Relaxed structures: P21/c HfO2(10-1) on Pmc21 AlInN2(110) [wurtzite (10-10)]

1 cell of HfO2(10-1) on 1 of AlInN2(110), with [010] along [001]; the film is strained by +3.8% and −1.0% in the plane and −2.1% along its normal. The learned potential PET-MAD placed the film on the substrate, for up to three pairs of terminations. DFT then relaxed up to 6 Å on each side of the interface, with the rest of the substrate held and the rest of the film rigid, and the same atoms of each slab alone.

The strained slab of P21/c HfO2(10-1) alone (20 Hf and 40 O atoms), relaxed in r2SCAN+rVV10:
60
Lattice="5.3682 0 0 0 6.6342 0 0 0 33.6" pbc="T T F"
O 2.568 1.418 7.317
O 3.88 4.43 7.987
O 1.378 4.757 8.268
Hf 2.798 6.309 8.271
Hf 2.571 3.014 8.477
O 4.684 6.574 9.01
Hf 5.168 4.564 9.677
O 2.071 0.526 9.837
O 4.07 2.621 9.859
O 1.22 2.968 10.079
Hf 0.148 1.103 10.426
O 3.313 4.761 10.861
O 0.519 5.725 11.188
Hf 2.85 2.863 11.741
O 3.914 0.92 11.835
Hf 2.354 6.07 12.138
O 1.326 1.408 12.186
O 4.489 3.064 12.949
O 1.804 4.122 12.914
Hf 5.075 1.122 13.637
O 4.023 5.809 13.76
O 1.224 6.288 14.034
Hf 0.172 4.34 14.159
O 0.757 2.398 14.847
O 3.442 1.34 14.883
Hf 2.855 6.032 15.571
O 3.906 4.085 15.695
O 1.338 4.563 15.968
Hf 2.39 2.616 16.092
O 1.804 0.673 16.782
O 4.489 6.249 16.817
Hf 5.075 4.306 17.504
O 4.023 2.359 17.628
O 1.224 2.838 17.902
Hf 0.172 0.89 18.026
O 0.757 5.582 18.715
O 3.442 4.524 18.751
Hf 2.855 2.582 19.439
O 3.906 0.635 19.563
O 1.338 1.113 19.836
Hf 2.39 5.8 19.96
O 1.804 3.857 20.649
O 4.489 2.799 20.684
O 4.011 5.518 21.416
Hf 5.032 0.858 21.464
O 1.231 6.001 21.758
Hf 0.17 4.062 21.867
O 3.201 1.2 22.414
O 0.629 2.162 22.737
Hf 2.834 5.823 23.177
O 3.901 3.95 23.521
O 1.384 4.303 23.744
O 4.746 6.392 23.782
Hf 2.476 2.361 23.929
O 1.998 0.351 24.601
Hf 5.247 3.913 25.131
Hf 0.113 0.621 25.345
O 4.058 2.17 25.348
O 1.194 2.497 25.626
O 5.253 5.507 26.301
